Relaxed structures: Cmcm AgCuS(100) on Pc Ag2ZnSiS4(010)

1 cell of AgCuS(100) on 1 of Ag2ZnSiS4(010), with [010] along [100]; the film is strained by −3.0% and −4.8% in the plane and +3.9% along its normal. The learned potential PET-MAD placed the film on the substrate, for up to three pairs of terminations. DFT then relaxed up to 6 Å on each side of the interface, with the rest of the substrate held and the rest of the film rigid, and the same atoms of each slab alone.

The interface (36 Ag, 24 Cu, 48 S, 6 Si and 6 Zn atoms), relaxed in r2SCAN+rVV10:
120
Lattice="6.4021 0 0 -0.0649 7.8577 0 0 0 56" pbc="T T F"
S 3.693 6.219 6.715
S 4.041 1.838 7.039
S 1.083 0.064 7.642
Ag 5.93 5.83 7.595
Zn 6.156 1.883 7.78
Si 3.239 0.031 7.854
Ag 3.35 4.118 8.068
S 0.747 3.829 8.412
S 3.788 7.838 9.941
Ag -0.065 7.834 9.996
Si 0.008 3.986 10.418
S 4.279 4.074 10.487
S 0.851 5.757 11.243
Zn 3.191 5.993 11.193
Ag 3.086 1.981 11.252
S 0.596 2.172 11.388
S 3.778 6.128 13.464
S 4.054 1.79 13.621
Zn 6.378 2.027 13.637
Ag 6.261 5.905 13.598
S 1.091 0.139 14.389
Si 3.217 0.037 14.489
Ag 3.169 3.929 14.693
S 0.648 3.872 14.865
S 3.817 7.801 16.515
Ag 0 0 16.687
Si -0.017 3.966 16.891
S 4.26 4.068 16.991
Zn 3.145 5.955 17.743
Ag 3.092 1.976 17.782
S 0.821 5.719 17.759
S 0.61 2.199 17.916
S 3.786 6.115 19.987
S 4.086 1.747 20.13
Ag 6.26 5.931 20.134
Zn 0 2.045 20.174
S 1.106 0.15 20.904
Si 3.225 0.019 21.026
Ag 3.172 3.895 21.097
S 0.672 3.893 21.371
Ag 6.322 7.404 23.116
S 3.798 7.777 23.062
Si -0.01 3.791 23.398
S 4.257 3.972 23.401
S 0.363 1.918 24.246
Zn 3.306 5.859 24.293
Ag 3.027 1.929 24.39
S 0.956 5.487 24.393
S 4.513 6.26 26.304
Cu 6.294 2.104 26.45
Ag 4.17 3.796 26.491
Cu 0.324 5.773 26.563
Ag 3.087 0.228 26.709
S 2.139 2.431 26.855
Ag 0.804 0.142 28.447
S 5.289 1.697 28.397
S 1.52 5.682 28.445
Cu 3.833 5.898 28.437
Ag 6.07 4.038 28.639
Cu 3.088 2.042 28.802
Cu 6.068 1.995 30.477
Cu 0.65 6.001 30.491
S 4.746 6.201 30.481
Ag 3.803 3.946 30.569
Ag 2.834 7.811 30.559
S 1.943 2.267 30.652
Ag 0.22 0.013 32.555
Cu 2.935 1.972 32.557
S 5.202 1.968 32.556
Ag 0.189 3.939 32.557
S 1.574 5.913 32.556
Cu 3.84 5.909 32.556
Ag 3.421 0.013 34.598
S 2.001 1.968 34.6
Cu 6.136 1.972 34.6
Ag 3.39 3.939 34.601
Cu 0.639 5.909 34.599
S 4.775 5.913 34.599
Ag 0.22 0.013 36.642
Cu 2.935 1.972 36.644
S 5.202 1.968 36.644
Ag 0.189 3.939 36.645
S 1.574 5.913 36.643
Cu 3.84 5.909 36.643
Ag 3.421 0.013 38.686
S 2.001 1.968 38.687
Cu 6.136 1.972 38.687
Ag 3.39 3.939 38.688
Cu 0.639 5.909 38.687
S 4.775 5.913 38.686
Ag 0.22 0.013 40.729
Cu 2.935 1.972 40.731
S 5.202 1.968 40.731
Ag 0.189 3.939 40.732
S 1.574 5.913 40.73
Cu 3.84 5.909 40.73
Ag 3.421 0.013 42.773
S 2.001 1.968 42.775
Cu 6.136 1.972 42.775
Ag 3.39 3.939 42.776
Cu 0.639 5.909 42.774
S 4.775 5.913 42.774
Cu 2.799 1.969 44.826
S 5.152 1.978 44.836
S 1.624 5.92 44.834
Cu 3.967 5.906 44.822
Ag 0.218 0.018 44.869
Ag 0.206 3.935 44.876
Ag 3.442 0.016 46.536
Ag 3.383 3.937 46.547
S 4.955 5.9 46.841
S 1.823 1.965 46.851
Cu 5.758 1.966 47.04
Cu 1.011 5.903 47.036
Cu 3.433 1.966 48.283
Cu 3.343 5.915 48.272
Ag 0.219 0.004 48.9
Ag 0.191 3.931 48.902
S 5.303 1.959 49.294
S 1.474 5.909 49.286

The strained slab of Cmcm AgCuS(100) alone (24 Ag, 24 Cu and 24 S atoms), relaxed in r2SCAN+rVV10:
72
Lattice="6.4021 0 0 -0.0649 7.8577 0 0 0 38.4" pbc="T T F"
S 2.111 2.17 7.605
S 4.635 6.12 7.605
Ag 3.212 0.089 8.085
Ag 3.557 4.027 8.072
Cu 0.276 2.085 8.659
Cu 0.072 6.03 8.655
Cu 2.679 2.118 9.84
Cu 4.075 6.046 9.841
S 5.071 1.727 10.049
S 1.678 5.661 10.045
Ag 0.809 0.149 10.289
Ag 5.961 4.078 10.272
Ag 3.166 0.052 11.976
Cu 6.053 2.007 12.029
S 1.964 2.19 12.027
Ag 3.627 3.984 11.986
Cu 0.702 5.93 12.029
S 4.792 6.132 12.025
Ag 0.212 0.038 14.07
Cu 2.927 1.997 14.072
S 5.194 1.993 14.072
Ag 0.18 3.964 14.073
S 1.566 5.938 14.071
Cu 3.832 5.934 14.071
Ag 3.413 0.038 16.114
S 1.993 1.993 16.115
Cu 6.128 1.997 16.115
Ag 3.381 3.964 16.116
Cu 0.631 5.934 16.115
S 4.767 5.938 16.114
Ag 0.212 0.038 18.157
Cu 2.927 1.997 18.159
S 5.194 1.993 18.159
Ag 0.18 3.964 18.16
S 1.566 5.938 18.158
Cu 3.832 5.934 18.158
Ag 3.413 0.038 20.201
S 1.993 1.993 20.203
Cu 6.128 1.997 20.203
Ag 3.381 3.964 20.204
Cu 0.631 5.934 20.202
S 4.767 5.938 20.202
Ag 0.212 0.038 22.244
Cu 2.927 1.997 22.246
S 5.194 1.993 22.246
Ag 0.18 3.964 22.247
S 1.566 5.938 22.245
Cu 3.832 5.934 22.246
Ag 3.413 0.038 24.288
S 1.993 1.993 24.29
Cu 6.128 1.997 24.29
Ag 3.381 3.964 24.291
Cu 0.631 5.934 24.289
S 4.767 5.938 24.289
Cu 2.791 1.994 26.341
S 1.616 5.945 26.349
Cu 3.959 5.931 26.338
Ag 0.209 0.043 26.384
S 5.143 2.003 26.352
Ag 0.198 3.96 26.391
Ag 3.434 0.041 28.052
Ag 3.375 3.962 28.063
S 1.815 1.99 28.366
S 4.946 5.925 28.357
Cu 5.75 1.991 28.555
Cu 1.003 5.928 28.551
Cu 3.425 1.991 29.799
Cu 3.335 5.94 29.788
Ag 0.211 0.029 30.415
Ag 0.182 3.956 30.417
S 5.295 1.984 30.81
S 1.465 5.933 30.801
